Relaxed structures: I4/mcm TiSb2(112) on Fm-3m Cu(111)

2 cells of TiSb2(112) on 19 of Cu(111), with [3-1-1] along [2-53]; the film is strained by +0.9% and −0.7% in the plane and +0.2% along its normal. The learned potential PET-MAD placed the film on the substrate, for up to three pairs of terminations. DFT then relaxed up to 6 Å on each side of the interface, with the rest of the substrate held and the rest of the film rigid, and the same atoms of each slab alone.

The interface (114 Cu, 40 Sb and 20 Ti atoms), relaxed in r2SCAN+rVV10:
174
Lattice="-1.262 -10.929 0 8.8338 -6.5574 0 0 0 38.4" pbc="T T F"
Cu 5.048 -14.577 7.598
Cu 7.572 -14.577 7.598
Cu 1.262 -12.391 7.598
Cu 3.787 -12.391 7.598
Cu 6.31 -12.391 7.598
Cu 0.001 -10.205 7.598
Cu 2.525 -10.205 7.598
Cu 5.048 -10.205 7.598
Cu 7.572 -10.205 7.598
Cu 1.263 -8.019 7.598
Cu 3.787 -8.019 7.598
Cu 6.31 -8.019 7.598
Cu 0.001 -5.834 7.598
Cu 2.525 -5.834 7.598
Cu 5.048 -5.834 7.598
Cu 7.572 -5.834 7.598
Cu 1.263 -3.648 7.598
Cu 3.787 -3.648 7.598
Cu 0.001 -1.462 7.598
Cu 7.572 -16.034 9.626
Cu 3.786 -13.849 9.626
Cu 6.31 -13.849 9.626
Cu 0 -11.663 9.626
Cu 2.524 -11.663 9.626
Cu 5.048 -11.663 9.626
Cu 7.572 -11.663 9.626
Cu 1.262 -9.477 9.626
Cu 3.786 -9.477 9.626
Cu 6.31 -9.477 9.626
Cu 0 -7.291 9.626
Cu 2.524 -7.291 9.626
Cu 5.048 -7.291 9.626
Cu 7.572 -7.291 9.626
Cu 1.262 -5.106 9.626
Cu 3.786 -5.106 9.626
Cu 6.31 -5.106 9.626
Cu 0 -2.92 9.626
Cu 2.524 -2.92 9.626
Cu 6.315 -15.298 11.658
Cu 2.529 -13.113 11.658
Cu 5.053 -13.113 11.658
Cu 7.577 -13.113 11.658
Cu -1.257 -10.927 11.658
Cu 1.267 -10.927 11.658
Cu 3.791 -10.927 11.658
Cu 6.315 -10.927 11.658
Cu 0.005 -8.741 11.658
Cu 2.529 -8.741 11.658
Cu 5.053 -8.741 11.658
Cu 7.577 -8.741 11.658
Cu 1.267 -6.555 11.658
Cu 3.791 -6.555 11.658
Cu 6.315 -6.555 11.658
Cu 0.005 -4.369 11.658
Cu 2.529 -4.369 11.658
Cu 5.053 -4.369 11.658
Cu 1.267 -2.184 11.658
Cu 5.054 -14.562 13.704
Cu 7.584 -14.57 13.693
Cu 1.276 -12.388 13.712
Cu 3.789 -12.387 13.718
Cu 6.311 -12.374 13.701
Cu 0.02 -10.203 13.727
Cu 2.523 -10.203 13.726
Cu 5.044 -10.197 13.709
Cu 7.593 -10.199 13.711
Cu 1.264 -8.021 13.741
Cu 3.781 -8.019 13.713
Cu 6.325 -8.021 13.681
Cu 0.004 -5.836 13.688
Cu 2.537 -5.841 13.705
Cu 5.069 -5.833 13.691
Cu 7.581 -5.823 13.689
Cu 1.282 -3.64 13.703
Cu 3.795 -3.645 13.72
Cu 0.03 -1.462 13.71
Cu 7.57 -16.007 15.729
Cu 6.325 -13.828 15.723
Cu 5.049 -11.656 15.748
Cu 7.57 -11.661 15.745
Cu 6.313 -9.476 15.727
Cu 5.049 -7.31 15.705
Cu 7.592 -7.284 15.688
Cu 1.225 -5.117 15.704
Cu 3.821 -5.131 15.727
Cu 6.314 -5.064 15.736
Cu 3.778 -13.854 15.777
Cu 0.029 -11.667 15.776
Cu 2.523 -11.656 15.782
Cu 1.265 -9.464 15.828
Cu 3.761 -9.468 15.789
Cu -0.016 -7.28 15.781
Cu 2.505 -7.289 15.794
Cu 0.034 -2.918 15.773
Cu 2.526 -2.896 15.78
Cu 6.282 -6.521 17.646
Cu 2.479 -4.471 17.62
Cu -1.212 -10.884 17.712
Cu 7.573 -8.734 17.73
Cu 6.292 -15.273 17.794
Cu 5.085 -13.119 17.772
Cu 7.552 -13.084 17.823
Cu 3.843 -10.941 17.803
Cu 6.309 -10.931 17.811
Cu 5.106 -8.748 17.771
Cu 3.802 -6.603 17.807
Cu -0.053 -4.322 17.832
Cu 2.588 -13.093 17.864
Cu 1.26 -10.906 17.883
Cu 0.001 -8.732 17.868
Cu 1.256 -6.579 17.856
Cu 5.051 -4.393 17.924
Cu 1.269 -2.179 17.93
Cu 2.527 -8.716 18.007
Sb 7.546 -7.112 19.801
Sb 3.083 -3.697 19.856
Sb 7.1 -14.461 20.144
Sb 2.613 -11.201 20.141
Sb -0.03 -5.592 20.113
Ti 4.351 -13.506 20.232
Ti -0.07 -10.277 20.227
Ti 7.106 -9.824 20.206
Sb 4.313 -8.864 20.176
Ti 2.686 -6.491 20.231
Sb 5.37 -5.457 20.739
Sb 0.943 -2.201 20.968
Sb 5.72 -11.655 21.886
Sb 1.293 -8.373 21.891
Sb 7.189 -16.87 22.744
Ti 5.509 -14.495 22.674
Ti 1.087 -11.2 22.699
Ti 8.36 -10.649 22.684
Sb 6.703 -8.286 22.733
Ti 3.952 -7.348 22.676
Sb 2.788 -13.592 22.765
Sb 2.3 -5.005 22.76
Sb 3.74 -10.177 23.416
Sb -0.683 -6.909 23.421
Sb 5.323 -5.43 24.407
Sb 0.906 -2.152 24.438
Ti 6.698 -15.337 25.155
Sb 5.037 -12.962 25.15
Ti 2.282 -12.058 25.155
Sb 6.76 -10.614 25.151
Sb 0.62 -9.683 25.15
Ti 5.105 -8.243 25.154
Sb 2.343 -7.336 25.151
Ti 0.688 -4.964 25.154
Sb 7.749 -7.226 25.905
Sb 3.332 -3.947 25.905
Sb 3.666 -10.131 26.905
Sb -0.751 -6.852 26.905
Sb 5.131 -15.349 27.612
Ti 3.455 -12.966 27.608
Sb 0.714 -12.071 27.612
Ti -0.962 -9.688 27.608
Ti 6.318 -9.106 27.608
Sb 4.663 -6.743 27.604
Ti 1.901 -5.827 27.608
Sb 0.246 -3.465 27.604
Sb 6.077 -11.921 28.388
Sb 1.66 -8.643 28.388
Sb 7.611 -7.128 29.496
Sb 3.194 -3.85 29.496
Ti 4.679 -13.812 29.948
Ti 0.262 -10.533 29.948
Ti 7.483 -10.04 29.946
Ti 3.066 -6.761 29.946
Sb 7.467 -14.786 30.224
Sb 3.05 -11.508 30.224
Sb 4.809 -9.148 30.23
Sb 0.392 -5.87 30.23
Sb 5.305 -5.415 30.858
Sb 0.888 -2.136 30.858

The strained slab of I4/mcm TiSb2(112) alone (40 Sb and 20 Ti atoms), relaxed in r2SCAN+rVV10:
60
Lattice="-1.262 -10.929 0 8.8338 -6.5574 0 0 0 25.6" pbc="T T F"
Sb 7.775 -7.219 7.12
Sb 3.358 -3.94 7.12
Sb 7.028 -14.415 7.705
Sb 2.612 -11.136 7.705
Sb 4.36 -8.793 7.711
Sb -0.057 -5.514 7.711
Ti 4.391 -13.537 8.006
Ti -0.025 -10.258 8.006
Ti 7.169 -9.801 8.005
Ti 2.752 -6.523 8.005
Sb 5.502 -5.527 8.444
Sb 1.086 -2.249 8.444
Sb 5.775 -11.665 9.579
Sb 1.358 -8.386 9.579
Sb 7.197 -16.872 10.381
Ti 5.556 -14.507 10.355
Sb 2.78 -13.593 10.381
Ti 1.139 -11.228 10.355
Sb 6.754 -8.245 10.38
Ti 4.014 -7.359 10.355
Sb 2.337 -4.967 10.38
Ti -0.403 -4.08 10.355
Sb 3.789 -10.193 11.071
Sb -0.627 -6.915 11.071
Sb 5.372 -5.433 12.093
Sb 0.955 -2.154 12.093
Ti 6.753 -15.346 12.814
Sb 5.092 -12.971 12.809
Ti 2.336 -12.067 12.814
Sb 6.815 -10.623 12.81
Sb 0.675 -9.692 12.809
Ti 5.159 -8.252 12.813
Sb 2.398 -7.345 12.81
Ti 0.742 -4.973 12.813
Sb 7.803 -7.235 13.564
Sb 3.386 -3.956 13.564
Sb 3.721 -10.14 14.564
Sb -0.696 -6.861 14.564
Sb 5.185 -15.358 15.271
Ti 3.509 -12.975 15.267
Sb 0.768 -12.08 15.271
Ti -0.908 -9.697 15.267
Ti 6.372 -9.115 15.267
Sb 4.718 -6.752 15.263
Ti 1.956 -5.836 15.267
Sb 0.301 -3.474 15.263
Sb 6.132 -11.931 16.047
Sb 1.715 -8.652 16.047
Sb 7.666 -7.137 17.155
Sb 3.249 -3.859 17.155
Ti 4.734 -13.821 17.607
Ti 0.317 -10.542 17.607
Ti 7.537 -10.049 17.605
Ti 3.12 -6.77 17.605
Sb 7.522 -14.795 17.883
Sb 3.105 -11.517 17.883
Sb 4.863 -9.157 17.888
Sb 0.447 -5.879 17.888
Sb 5.359 -5.424 18.517
Sb 0.942 -2.145 18.517

The interface (114 Cu, 40 Sb and 20 Ti atoms), relaxed in r2SCAN+rVV10:
174
Lattice="-1.262 -10.929 0 8.8338 -6.5574 0 0 0 38.4" pbc="T T F"
Cu 5.048 -14.577 7.696
Cu 7.572 -14.577 7.696
Cu 1.262 -12.391 7.696
Cu 3.787 -12.391 7.696
Cu 6.31 -12.391 7.696
Cu 0.001 -10.205 7.696
Cu 2.525 -10.205 7.696
Cu 5.048 -10.205 7.696
Cu 7.572 -10.205 7.696
Cu 1.263 -8.019 7.696
Cu 3.787 -8.019 7.696
Cu 6.31 -8.019 7.696
Cu 0.001 -5.834 7.696
Cu 2.525 -5.834 7.696
Cu 5.048 -5.834 7.696
Cu 7.572 -5.834 7.696
Cu 1.263 -3.648 7.696
Cu 3.787 -3.648 7.696
Cu 0.001 -1.462 7.696
Cu 7.572 -16.034 9.723
Cu 3.786 -13.849 9.723
Cu 6.31 -13.849 9.723
Cu 0 -11.663 9.723
Cu 2.524 -11.663 9.723
Cu 5.048 -11.663 9.723
Cu 7.572 -11.663 9.723
Cu 1.262 -9.477 9.723
Cu 3.786 -9.477 9.723
Cu 6.31 -9.477 9.723
Cu 0 -7.291 9.723
Cu 2.524 -7.291 9.723
Cu 5.048 -7.291 9.723
Cu 7.572 -7.291 9.723
Cu 1.262 -5.106 9.723
Cu 3.786 -5.106 9.723
Cu 6.31 -5.106 9.723
Cu 0 -2.92 9.723
Cu 2.524 -2.92 9.723
Cu 6.315 -15.298 11.756
Cu 2.529 -13.113 11.756
Cu 5.053 -13.113 11.756
Cu 7.577 -13.113 11.756
Cu -1.257 -10.927 11.756
Cu 1.267 -10.927 11.756
Cu 3.791 -10.927 11.756
Cu 6.315 -10.927 11.756
Cu 0.005 -8.741 11.756
Cu 2.529 -8.741 11.756
Cu 5.053 -8.741 11.756
Cu 7.577 -8.741 11.756
Cu 1.267 -6.555 11.756
Cu 3.791 -6.555 11.756
Cu 6.315 -6.555 11.756
Cu 0.005 -4.369 11.756
Cu 2.529 -4.369 11.756
Cu 5.053 -4.369 11.756
Cu 1.267 -2.184 11.756
Cu 5.057 -14.574 13.822
Cu 7.562 -14.57 13.811
Cu 1.269 -12.382 13.837
Cu 3.772 -12.383 13.805
Cu 6.309 -12.392 13.814
Cu 2.527 -10.196 13.849
Cu 5.045 -10.206 13.802
Cu 7.594 -10.214 13.777
Cu 1.263 -8.034 13.818
Cu 3.808 -8.037 13.803
Cu 6.342 -8.024 13.768
Cu 0.016 -5.844 13.793
Cu 2.537 -5.846 13.787
Cu 5.067 -5.834 13.803
Cu 7.584 -5.812 13.792
Cu 1.282 -3.654 13.786
Cu 3.793 -3.638 13.783
Cu 0.032 -1.452 13.805
Cu 0.017 -10.204 13.854
Cu 3.782 -13.852 15.832
Cu 4.985 -11.683 15.835
Cu 7.596 -11.689 15.82
Cu 6.325 -9.504 15.777
Cu -0.044 -7.314 15.841
Cu 2.546 -7.333 15.812
Cu 5.13 -7.339 15.795
Cu 7.595 -7.226 15.792
Cu 1.28 -5.119 15.828
Cu 3.785 -5.068 15.793
Cu 0.031 -2.936 15.797
Cu 7.571 -16.021 15.864
Cu 6.287 -13.821 15.909
Cu 2.5 -11.634 15.909
Cu 3.798 -9.496 15.933
Cu 6.295 -5.108 15.891
Cu 2.494 -2.936 15.86
Cu 0.01 -11.676 15.952
Cu 1.269 -9.476 15.96
Cu 3.951 -6.534 17.647
Cu 6.25 -11.011 17.728
Cu 7.626 -8.637 17.666
Cu 2.475 -13.16 17.785
Cu 1.187 -6.607 17.756
Cu 6.3 -15.275 17.89
Cu -1.235 -10.938 17.937
Cu 5.097 -8.757 17.912
Cu 0.012 -4.386 17.866
Cu 5.063 -4.341 17.947
Cu 5.026 -13.118 17.994
Cu 7.538 -13.109 18.035
Cu 0.027 -8.752 17.956
Cu 6.355 -6.524 18.019
Cu 2.533 -4.414 17.967
Cu 3.781 -10.95 18.081
Cu 1.273 -10.934 18.103
Cu 2.568 -8.748 18.075
Cu 1.249 -2.199 18.07
Sb 7.103 -9.818 19.711
Sb 2.697 -6.524 19.735
Sb 7.572 -16.054 20.092
Sb 3.203 -12.78 20.123
Sb 1.353 -3.622 20.515
Sb 3.955 -9.353 20.562
Sb -0.448 -6.069 20.617
Ti 8.575 -7.82 20.702
Sb 5.77 -6.923 20.693
Ti 5.669 -11.766 20.797
Ti 1.223 -8.477 20.783
Ti 4.144 -4.562 20.81
Sb 5.499 -14.539 21.419
Sb 1.085 -11.251 21.408
Sb 7.127 -9.807 22.703
Sb 2.705 -6.521 22.72
Sb 8.067 -6.385 23.246
Ti 0.911 -2.181 23.234
Ti 6.86 -12.632 23.265
Sb 4.111 -11.711 23.268
Ti 2.439 -9.352 23.251
Sb -0.311 -8.431 23.261
Ti 5.326 -5.462 23.271
Sb 3.648 -3.099 23.27
Sb 5.066 -8.287 23.992
Sb 0.645 -5.004 23.992
Sb 5.42 -14.479 24.978
Sb 1.003 -11.2 24.978
Sb 6.4 -11.093 25.716
Ti 3.644 -10.189 25.721
Sb 8.123 -8.745 25.716
Sb 1.983 -7.814 25.716
Ti -0.773 -6.91 25.721
Ti 6.467 -6.374 25.72
Sb 3.706 -5.466 25.716
Ti 2.05 -3.095 25.72
Sb 3.431 -13.007 26.456
Sb -0.986 -9.728 26.456
Sb 5.012 -8.249 27.453
Sb 0.595 -4.97 27.453
Sb 6.5 -13.501 28.213
Ti 4.817 -11.109 28.179
Sb 2.083 -10.222 28.213
Ti 0.4 -7.831 28.179
Ti 7.695 -7.234 28.18
Sb 6.051 -4.878 28.21
Ti 3.278 -3.956 28.18
Sb 1.634 -1.599 28.21
Sb 7.408 -10.029 28.907
Sb 2.991 -6.75 28.907
Sb 3.651 -13.178 30.043
Sb -0.766 -9.899 30.043
Ti 6 -11.867 30.47
Ti 1.584 -8.588 30.47
Ti 4.345 -4.876 30.472
Ti -0.072 -1.597 30.472
Sb 4.326 -9.627 30.795
Sb 6.137 -7.199 30.799
Sb -0.09 -6.348 30.795
Sb 1.72 -3.921 30.799

The strained slab of I4/mcm TiSb2(112) alone (40 Sb and 20 Ti atoms), relaxed in r2SCAN+rVV10:
60
Lattice="-1.262 -10.929 0 8.8338 -6.5574 0 0 0 25.6" pbc="T T F"
Sb 7.396 -10.021 7.173
Sb 2.98 -6.742 7.173
Sb 3.519 -13.073 7.68
Sb -0.898 -9.794 7.68
Sb 4.08 -9.4 8.514
Sb 5.856 -7.019 8.519
Sb -0.337 -6.122 8.514
Sb 1.439 -3.74 8.519
Ti 5.819 -11.766 8.597
Ti 1.402 -8.487 8.597
Ti 8.623 -7.998 8.591
Ti 4.207 -4.719 8.591
Sb 5.636 -14.642 9.043
Sb 1.219 -11.363 9.043
Sb 7.186 -9.855 10.3
Sb 2.769 -6.577 10.3
Ti 6.927 -12.669 11.03
Sb 4.158 -11.751 10.986
Ti 2.51 -9.39 11.03
Sb -0.259 -8.472 10.986
Sb 8.121 -6.414 10.982
Ti 5.381 -5.525 11.032
Sb 3.704 -3.136 10.982
Ti 0.965 -2.246 11.032
Sb 5.144 -8.345 11.782
Sb 0.727 -5.066 11.782
Sb 5.483 -14.52 12.728
Sb 1.066 -11.241 12.728
Sb 6.463 -11.134 13.466
Ti 3.707 -10.23 13.47
Sb 8.186 -8.786 13.466
Sb 2.046 -7.855 13.466
Ti -0.71 -6.951 13.47
Ti 6.53 -6.415 13.469
Sb 3.769 -5.507 13.466
Ti 2.114 -3.136 13.469
Sb 3.494 -13.047 14.206
Sb -0.922 -9.769 14.206
Sb 5.075 -8.29 15.203
Sb 0.658 -5.011 15.203
Ti 4.88 -11.15 15.928
Ti 0.463 -7.872 15.928
Ti 7.758 -7.275 15.929
Ti 3.341 -3.997 15.929
Sb 6.563 -13.542 15.963
Sb 2.146 -10.263 15.963
Sb 6.114 -4.918 15.959
Sb 1.697 -1.64 15.959
Sb 7.471 -10.07 16.656
Sb 3.054 -6.791 16.656
Sb 3.714 -13.219 17.793
Sb -0.703 -9.94 17.793
Ti 6.064 -11.908 18.219
Ti 1.647 -8.629 18.219
Ti 4.408 -4.916 18.222
Ti -0.009 -1.638 18.222
Sb 4.39 -9.668 18.544
Sb 6.2 -7.24 18.549
Sb -0.027 -6.389 18.544
Sb 1.783 -3.962 18.549

The interface (114 Cu, 40 Sb and 20 Ti atoms), relaxed in r2SCAN+rVV10:
174
Lattice="-1.262 -10.929 0 8.8338 -6.5574 0 0 0 38.4" pbc="T T F"
Cu 5.048 -14.577 7.039
Cu 7.572 -14.577 7.039
Cu 1.262 -12.391 7.039
Cu 3.787 -12.391 7.039
Cu 6.31 -12.391 7.039
Cu 0.001 -10.205 7.039
Cu 2.525 -10.205 7.039
Cu 5.048 -10.205 7.039
Cu 7.572 -10.205 7.039
Cu 1.263 -8.019 7.039
Cu 3.787 -8.019 7.039
Cu 6.31 -8.019 7.039
Cu 0.001 -5.834 7.039
Cu 2.525 -5.834 7.039
Cu 5.048 -5.834 7.039
Cu 7.572 -5.834 7.039
Cu 1.263 -3.648 7.039
Cu 3.787 -3.648 7.039
Cu 0.001 -1.462 7.039
Cu 7.572 -16.034 9.066
Cu 3.786 -13.849 9.066
Cu 6.31 -13.849 9.066
Cu 0 -11.663 9.066
Cu 2.524 -11.663 9.066
Cu 5.048 -11.663 9.066
Cu 7.572 -11.663 9.066
Cu 1.262 -9.477 9.066
Cu 3.786 -9.477 9.066
Cu 6.31 -9.477 9.066
Cu 0 -7.291 9.066
Cu 2.524 -7.291 9.066
Cu 5.048 -7.291 9.066
Cu 7.572 -7.291 9.066
Cu 1.262 -5.106 9.066
Cu 3.786 -5.106 9.066
Cu 6.31 -5.106 9.066
Cu 0 -2.92 9.066
Cu 2.524 -2.92 9.066
Cu 6.315 -15.298 11.099
Cu 2.529 -13.113 11.099
Cu 5.053 -13.113 11.099
Cu 7.577 -13.113 11.099
Cu -1.257 -10.927 11.099
Cu 1.267 -10.927 11.099
Cu 3.791 -10.927 11.099
Cu 6.315 -10.927 11.099
Cu 0.005 -8.741 11.099
Cu 2.529 -8.741 11.099
Cu 5.053 -8.741 11.099
Cu 7.577 -8.741 11.099
Cu 1.267 -6.555 11.099
Cu 3.791 -6.555 11.099
Cu 6.315 -6.555 11.099
Cu 0.005 -4.369 11.099
Cu 2.529 -4.369 11.099
Cu 5.053 -4.369 11.099
Cu 1.267 -2.184 11.099
Cu 5.075 -14.573 13.107
Cu 1.284 -12.389 13.14
Cu 3.796 -12.349 13.134
Cu 6.314 -8.024 13.14
Cu 7.614 -5.851 13.1
Cu 2.508 -5.849 13.141
Cu 5.058 -5.85 13.124
Cu 1.271 -3.664 13.132
Cu 3.809 -3.663 13.102
Cu 0.03 -1.474 13.139
Cu 7.58 -14.553 13.154
Cu 6.309 -12.372 13.182
Cu 0.027 -10.2 13.157
Cu 2.526 -10.178 13.188
Cu 5.037 -10.194 13.179
Cu 7.571 -10.207 13.157
Cu 1.255 -8.019 13.179
Cu 3.784 -8.019 13.172
Cu -0.011 -5.83 13.183
Cu 3.826 -13.806 15.056
Cu 7.585 -7.307 15.142
Cu 3.759 -5.152 15.115
Cu 6.38 -5.146 15.069
Cu 2.569 -2.956 15.118
Cu 7.589 -16.009 15.15
Cu 6.289 -13.816 15.221
Cu 0.035 -11.654 15.184
Cu 2.513 -11.62 15.217
Cu 6.295 -9.478 15.199
Cu 2.506 -7.302 15.233
Cu 5.044 -7.303 15.215
Cu 1.254 -5.103 15.233
Cu 0.015 -2.945 15.16
Cu 5.038 -11.649 15.291
Cu 7.561 -11.642 15.263
Cu 1.248 -9.475 15.302
Cu 3.782 -9.455 15.276
Cu -0.017 -7.289 15.253
Cu 5.108 -4.358 16.882
Cu 2.678 -13.121 17.077
Cu -1.241 -10.896 17.133
Cu 1.315 -2.222 17.088
Cu 6.324 -15.231 17.171
Cu 7.615 -8.725 17.156
Cu 6.275 -6.562 17.205
Cu 7.573 -13.089 17.292
Cu 3.779 -10.91 17.316
Cu 6.306 -10.933 17.341
Cu 5.051 -8.754 17.343
Cu 2.514 -8.741 17.335
Cu 1.214 -6.57 17.28
Cu 3.814 -6.564 17.292
Cu 2.557 -4.393 17.262
Cu 0.004 -4.35 17.339
Cu -0.011 -8.751 17.355
Cu 5.073 -13.111 17.473
Cu 1.264 -10.948 17.492
Ti 4.813 -4.583 19.218
Sb 2.82 -2.552 19.247
Sb 7.473 -5.652 19.3
Ti 0.314 -1.354 19.252
Sb 6.706 -9.327 19.474
Sb 2.441 -6.037 19.482
Sb 5.01 -13.514 20.538
Sb 0.687 -10.291 20.461
Sb 8.077 -11.863 21.383
Ti 5.364 -10.816 21.429
Sb 3.689 -8.555 21.391
Ti 0.948 -7.528 21.403
Ti 8.133 -7.07 21.598
Sb 5.343 -6.195 21.551
Ti 3.708 -3.806 21.586
Sb 0.875 -2.942 21.585
Sb 7.125 -15.093 22.037
Sb 2.708 -11.823 22.033
Sb 6.765 -8.982 23.22
Sb 2.35 -5.711 23.212
Sb 4.109 -14.658 23.928
Sb 5.857 -12.353 23.888
Sb -0.303 -11.377 23.934
Ti 4.162 -9.998 23.947
Sb 1.439 -9.074 23.871
Ti 7.019 -6.111 23.934
Ti 2.6 -2.84 23.931
Ti -0.248 -6.716 23.951
Sb 4.376 -7.165 24.672
Sb -0.041 -3.885 24.68
Sb 7.216 -15.169 25.651
Sb 2.799 -11.891 25.651
Ti 7.428 -12.326 26.39
Sb 5.751 -9.961 26.415
Ti 3.011 -9.047 26.39
Sb 7.494 -7.665 26.368
Sb 1.335 -6.682 26.415
Ti 5.832 -5.293 26.385
Sb 3.077 -4.386 26.368
Ti 1.415 -2.014 26.385
Sb 4.814 -13.359 27.093
Sb 0.397 -10.08 27.093
Sb 4.481 -7.232 28.312
Sb 0.064 -3.953 28.312
Sb 6.215 -16.15 28.771
Sb 1.798 -12.871 28.771
Ti 4.707 -4.319 28.756
Ti 0.29 -1.041 28.756
Sb 7.887 -13.796 28.906
Ti 6.195 -11.519 28.861
Sb 3.47 -10.517 28.906
Ti 1.778 -8.24 28.861
Sb 6.629 -8.804 29.74
Sb 2.212 -5.526 29.74
Sb 4.703 -13.165 30.654
Sb 0.287 -9.886 30.654
Ti 8.078 -6.821 31.041
Ti 3.661 -3.542 31.041
Sb 5.851 -5.133 31.434
Sb 1.434 -1.854 31.434

The strained slab of I4/mcm TiSb2(112) alone (40 Sb and 20 Ti atoms), relaxed in r2SCAN+rVV10:
60
Lattice="-1.262 -10.929 0 8.8338 -6.5574 0 0 0 25.6" pbc="T T F"
Sb 7.018 -6.189 6.513
Sb 2.601 -2.911 6.513
Ti 4.721 -4.552 6.87
Ti 0.304 -1.274 6.87
Sb 6.817 -9.112 7.215
Sb 2.4 -5.833 7.215
Sb 4.923 -13.496 8.2
Sb 0.506 -10.217 8.2
Sb 8.04 -11.745 9.053
Ti 5.313 -10.714 9.065
Sb 3.623 -8.467 9.054
Ti 0.896 -7.435 9.065
Ti 8.066 -7.05 9.172
Sb 5.297 -6.116 9.209
Ti 3.649 -3.772 9.172
Sb 0.88 -2.837 9.209
Sb 7.067 -15.054 9.627
Sb 2.65 -11.775 9.627
Sb 6.745 -8.933 10.861
Sb 2.328 -5.654 10.861
Sb 5.804 -12.312 11.533
Sb 1.388 -9.034 11.533
Sb 4.073 -14.618 11.553
Sb -0.344 -11.339 11.553
Ti 4.114 -9.953 11.571
Ti -0.303 -6.674 11.571
Ti 6.989 -6.073 11.573
Ti 2.572 -2.794 11.573
Sb 4.353 -7.128 12.318
Sb -0.064 -3.849 12.318
Sb 7.18 -15.132 13.292
Sb 2.763 -11.854 13.292
Ti 7.393 -12.289 14.031
Ti 2.976 -9.01 14.031
Sb 7.458 -7.628 14.009
Ti 5.797 -5.256 14.026
Sb 3.042 -4.349 14.009
Ti 1.38 -1.977 14.026
Sb 5.716 -9.924 14.056
Sb 1.299 -6.645 14.056
Sb 4.778 -13.322 14.734
Sb 0.362 -10.043 14.734
Sb 4.446 -7.195 15.954
Sb 0.029 -3.916 15.954
Sb 6.179 -16.113 16.412
Sb 1.763 -12.834 16.412
Ti 4.671 -4.282 16.398
Ti 0.254 -1.004 16.398
Sb 7.851 -13.759 16.547
Ti 6.159 -11.482 16.503
Sb 3.434 -10.48 16.547
Ti 1.742 -8.203 16.503
Sb 6.593 -8.767 17.381
Sb 2.176 -5.489 17.381
Sb 4.668 -13.128 18.295
Sb 0.251 -9.849 18.295
Ti 8.043 -6.784 18.683
Ti 3.626 -3.505 18.683
Sb 5.815 -5.096 19.075
Sb 1.398 -1.817 19.075
